Relaxed crystal structures

CuCoO2 (Pca21), relaxed in r2SCAN+U:
{"group": "Pca2_1", "cell": {"a": 5.738, "b": 7.453, "c": 5.167}, "sites": [["Co", "4a", 0.4205, 0.1102, 0.2815], ["Cu", "4a", 0.7298, 0.4936, 0.265], ["O", "4a", 0.3756, 0.0526, 0.6396], ["O", "4a", 0.4742, 0.3489, 0.2576]]}

CuMoO2 (R-3m), relaxed in r2SCANh:
{"group": "R-3m", "cell": {"a": 2.772, "c": 19.189}, "sites": [["Cu", "3a", 0, 0, 0], ["Mo", "3b", 0, 0, 0.5], ["O", "6c", 0, 0, 0.0965]]}
